Relaxed surfaces of Th3La2 (I4/mmm)

Miller indices refer to the conventional cell with roughly a = 3.6 Å, c = 25.8 Å. A slab's termination, or an adsorbate's site, needn't be the most stable one. Unless it was free, the lattice is the bulk crystal's, which may come from another functional.

A (001) slab (2 La and 3 Th atoms), relaxed in r2SCAN+rVV10 with the first atom held:
5
Lattice="3.561 0 0 0 3.561 0 0 0 25.8545" pbc="T T F"
La 0 0 12.869
Th 0 0 7.709
Th 1.78 1.78 10.157
Th 1.78 1.78 15.348
La 0 0 17.795

A (105) slab (10 La and 15 Th atoms), relaxed in r2SCAN+rVV10:
25
Lattice="3.561 0 0 -1.7805 15.5944 0 0 0 27.3921" pbc="T T F"
La 0 4.33 7.815
La 0 10.474 7.807
Th 1.78 1.082 7.945
Th 1.78 7.459 7.997
Th 1.78 13.81 8.029
Th 1.78 5.423 10.713
Th 1.78 11.684 10.724
La 0 2.328 10.754
La 0 8.598 10.851
Th 0 14.767 10.887
La 0 6.484 13.598
Th 0 12.694 13.631
Th 1.78 3.397 13.696
La 0 0.31 13.794
Th 1.78 9.694 13.761
Th 1.78 7.622 16.506
La 1.78 13.791 16.541
La 0 4.466 16.638
Th 1.78 1.371 16.679
Th 0 10.705 16.668
Th 1.78 5.712 19.447
Th 0 8.578 19.363
Th 0 14.93 19.395
La 0 2.464 19.577
La 1.78 11.914 19.585

A (107) slab (12 La and 18 Th atoms), relaxed in r2SCAN+rVV10 with the first 12 atoms held:
30
Lattice="3.561 0 0 -1.7805 17.8681 0 0 0 30.4198" pbc="T T F"
La 0 13.509 12.393
Th 1.78 16.606 12.923
Th 1.78 1.743 13.364
La 0 4.84 13.894
Th 1.78 7.933 14.419
La 0 11.025 14.945
Th 1.78 14.122 15.475
Th 0 17.127 15.915
La 0 2.356 16.445
Th 1.78 5.449 16.971
La 0 8.541 17.497
Th 1.78 11.638 18.027
Th 0 3.667 8.026
Th 1.78 6.534 8.339
La 0 9.767 8.828
Th 1.78 12.853 9.428
La 0 15.927 9.807
Th 0 1.251 10.384
Th 1.78 4.231 10.926
La 0 7.342 11.346
Th 1.78 10.404 11.862
Th 0 14.665 18.505
La 1.78 17.775 18.994
Th 1.78 2.986 19.448
La 0 6.024 20.026
Th 1.78 9.279 20.557
Th 0 12.144 20.974
La 1.78 15.318 21.548
Th 1.78 0.522 21.958
La 0 3.37 22.449

A (110) slab (12 La and 18 Th atoms), relaxed in r2SCAN+rVV10:
30
Lattice="5.036 0 0 -2.518 12.8035 0 0 0 28.23" pbc="T T F"
La 2.517 2.563 7.707
La 0.001 10.24 7.707
Th 0 0 7.996
Th 0 5.292 7.96
Th 2.518 7.512 7.96
Th 2.518 0 10.289
La 0 2.6 10.314
La 2.518 10.203 10.314
Th 2.518 5.111 10.369
Th 0 7.693 10.369
Th 0 0 12.844
La 2.517 2.54 12.769
La 0.001 10.264 12.769
Th 0 5.198 12.864
Th 2.518 7.606 12.864
Th 2.518 0 15.386
Th 2.518 5.198 15.366
Th 0 7.606 15.366
La -0.001 2.54 15.461
La 2.519 10.264 15.461
Th 0 0 17.941
La 2.518 2.6 17.916
Th 0 5.111 17.861
Th 2.518 7.693 17.861
La 0 10.203 17.916
Th 2.518 0 20.234
Th 2.518 5.292 20.27
Th 0 7.512 20.27
La -0.001 2.563 20.523
La 2.519 10.24 20.523
